Relaxed point defects in Zr5InSb2 (I4/mcm)

Each is one defect in a periodic cell, named by the atoms that it adds and removes. Nearby atoms may have rearranged, and its site needn't be the most stable one. Unless it was free, the lattice is the bulk crystal's, which may come from another functional.

One In vacancy (In5Sb12Zr30, net moment 1.2 μB), relaxed in r2SCAN+rVV10:
47
Lattice="0 11.2032 0 5.6016 -5.6016 8.4485 22.4063 0 16.897" pbc="T T T"
Zr 2.472 0.858 2.751
Zr 3.109 6.482 2.822
In 5.602 5.602 4.27
Sb 3.768 1.834 5.632
Sb 7.435 9.37 5.632
Zr 6.469 3.115 5.667
Zr 4.734 8.088 5.667
Zr 5.602 0 7.042
In 5.602 5.602 7.177
Zr 8.711 -0.881 8.443
Sb 7.432 1.827 8.445
Zr 10.322 2.492 8.443
Sb 9.376 7.432 8.445
Zr 6.46 -3.129 8.514
Zr 8.074 4.743 8.514
In 11.203 0 9.857
Zr 11.203 5.602 9.857
Zr 14.332 4.743 11.2
Zr 10.322 -2.492 11.27
Zr 13.695 -0.881 11.27
Zr 12.084 2.492 11.27
Sb 9.376 3.771 11.268
Sb 13.03 7.432 11.268
Zr 11.203 5.602 12.671
Zr 15.937 3.115 14.046
Zr 14.318 6.469 14.046
Zr 17.672 8.088 14.046
Sb 14.971 -1.834 14.081
Zr 13.69 0.868 14.116
Sb 18.638 1.834 14.081
In 16.805 5.602 15.443
Zr 16.805 0 15.491
Sb 18.632 -1.831 16.894
Zr 17.685 3.109 16.891
Sb 20.575 3.774 16.894
Zr 19.297 6.482 16.891
Zr 19.934 0.858 16.962
Zr 21.548 8.731 16.962
Zr 22.406 5.602 18.305
Zr 23.265 -2.472 19.648
Zr 21.548 2.472 19.648
Sb 20.575 -3.774 19.716
Sb 24.237 3.774 19.716
In 22.406 0 20.984
Zr 22.406 5.602 21.12
Zr 24.893 -0.868 22.494
Zr 25.521 4.734 22.564
